Relaxed surfaces of CoRu3Si4 (Im-3m)

Miller indices refer to the conventional cell with roughly a = 5.8 Å. A slab's termination, or an adsorbate's site, needn't be the most stable one. Unless it was free, the lattice is the bulk crystal's, which may come from another functional.

A (110) slab (3 Co, 9 Ru and 12 Si atoms, net moment 2 μB), relaxed in r2SCAN with the first 8 atoms held:
24
Lattice="5.005 0 0 -1.6683 4.7187 0 0 0 24.6363" pbc="T T F"
Co 0 0 11.297
Si 2.502 0 11.297
Si -0.834 2.359 11.297
Ru 1.668 2.359 11.297
Si 0.834 1.18 13.34
Ru 3.337 1.18 13.34
Ru 0 3.539 13.34
Si 2.502 3.539 13.34
Si 2.502 0 7.136
Si -0.834 2.359 7.136
Ru 0 0 7.276
Co 1.668 2.359 7.361
Si 0.828 1.172 9.189
Si 2.508 3.547 9.189
Ru 3.336 1.18 9.316
Ru 0.001 3.539 9.316
Ru 0 0 15.325
Co 1.668 2.359 15.279
Si 2.502 0 15.415
Si -0.834 2.359 15.415
Ru 3.288 1.214 17.301
Ru 0.048 3.505 17.301
Si 0.791 1.119 17.52
Si 2.545 3.599 17.52

A (100) slab (4 Co, 12 Ru and 16 Si atoms, net moment 1.3 μB), relaxed in r2SCAN:
32
Lattice="5.7792 0 0 0 5.7792 0 0 0 25.9785" pbc="T T F"
Si 4.371 1.408 7.525
Si 1.408 4.371 7.525
Ru 2.89 0 8.703
Ru 0 2.89 8.703
Co 0 0 8.766
Ru 2.89 2.89 8.759
Si 1.426 1.426 9.934
Si 4.353 4.353 9.934
Si 4.327 1.452 10.139
Si 1.452 4.327 10.139
Ru 0 0 11.56
Ru 2.89 0 11.56
Ru 0 2.89 11.56
Co 2.89 2.89 11.591
Si 4.344 1.436 13.027
Si 1.454 1.454 12.951
Si 1.436 4.344 13.027
Si 4.325 4.325 12.951
Co 0 0 14.388
Ru 2.89 0 14.418
Ru 0 2.89 14.418
Ru 2.89 2.89 14.418
Si 1.438 1.438 15.84
Si 4.341 4.341 15.84
Si 4.315 1.464 16.044
Si 1.464 4.315 16.044
Ru 0 0 17.22
Co 2.89 2.89 17.213
Ru 2.89 0 17.275
Ru 0 2.89 17.275
Si 1.481 1.481 18.454
Si 4.298 4.298 18.454

A (211) slab (5 Co, 15 Ru and 20 Si atoms, net moment 2.2 μB), relaxed in r2SCAN:
40
Lattice="5.005 0 0 0 8.1731 0 0 0 26.2168" pbc="T T F"
Si 4.194 2.078 7.344
Ru 1.694 2.071 7.428
Si 2.445 0.002 8.402
Si 2.479 4.063 8.397
Ru 4.983 0.026 8.541
Co 4.959 3.988 8.6
Si 0.906 6.024 8.787
Si 0.821 2.024 9.608
Ru 3.23 6.12 9.558
Ru 3.307 2.041 9.716
Si 4.173 8.135 10.745
Co 1.671 0.027 10.847
Ru 1.65 4.101 10.835
Si 4.154 4.131 10.751
Si 2.443 6.176 11.849
Ru 0.001 2.054 11.957
Si 2.484 2.078 11.959
Ru 4.924 6.136 12.022
Si 0.834 0.002 13.108
Ru 3.337 0.051 13.108
Si 0.834 4.095 13.108
Co 3.337 4.068 13.108
Ru 1.749 6.136 14.195
Ru 1.667 2.054 14.259
Si 4.19 2.078 14.258
Si 4.23 6.176 14.367
Co 5.003 0.027 15.369
Ru 0.019 4.101 15.382
Si 2.519 4.131 15.465
Si 2.5 8.135 15.472
Ru 3.366 2.041 16.501
Si 0.848 2.024 16.608
Ru 3.444 6.12 16.659
Si 0.762 6.024 17.429
Co 1.714 3.988 17.617
Ru 1.69 0.026 17.675
Si 4.229 0.002 17.815
Si 4.194 4.063 17.82
Ru 4.979 2.071 18.789
Si 2.479 2.078 18.873

A (321) slab (7 Co, 21 Ru and 28 Si atoms, net moment 2.4 μB), relaxed in r2SCAN with the first 20 atoms held:
56
Lattice="5.005 0 0 -1.6683 12.4846 0 0 0 25.2319" pbc="T T F"
Si 0.834 0.446 11.071
Ru 3.337 0.446 11.071
Ru 0 6.688 11.071
Si 2.502 6.688 11.071
Si 0.834 4.459 11.844
Ru 3.337 4.459 11.844
Co 0 10.701 11.844
Si 2.502 10.701 11.844
Ru 1.668 2.229 12.616
Si 4.171 2.229 12.616
Si 0.834 8.472 12.616
Ru 3.337 8.472 12.616
Ru 0 0 13.388
Si 2.502 0 13.388
Si -0.834 6.242 13.388
Co 1.668 6.242 13.388
Ru 0 4.013 14.161
Si 2.502 4.013 14.161
Si -0.834 10.255 14.161
Ru 1.668 10.255 14.161
Si -0.848 11.472 7.314
Co 1.634 11.325 7.51
Si 2.428 9.212 7.927
Ru -0.087 9.261 8.11
Ru 3.418 3.013 8.245
Si 0.849 3.066 8.189
Si 4.155 0.756 8.331
Si 0.807 7.085 8.661
Ru 1.594 0.838 8.796
Co 3.269 7.202 8.944
Si 4.172 5.042 9.224
Ru 1.618 4.949 9.55
Si 0.776 11.08 9.556
Ru 3.314 11.128 9.636
Si 2.519 2.675 10.33
Si -0.874 8.9 10.293
Co 0.068 2.675 10.42
Ru 1.626 8.931 10.387
Co 3.35 1.752 14.821
Ru 0 8.038 14.861
Si 2.485 7.989 14.948
Si 0.851 1.805 14.953
Ru 0.003 12.049 15.616
Ru 3.392 5.783 15.682
Si 2.49 12.08 15.704
Si 0.766 5.706 16.335
Co 3.389 9.854 16.34
Ru 1.757 3.477 16.386
Si 4.236 3.608 16.521
Si 0.753 9.808 16.598
Ru -0.036 1.362 17.105
Ru 1.689 7.724 17.136
Si -0.827 7.703 17.163
Si 2.46 1.283 17.372
Ru 1.673 11.578 17.842
Si -0.845 11.564 17.905
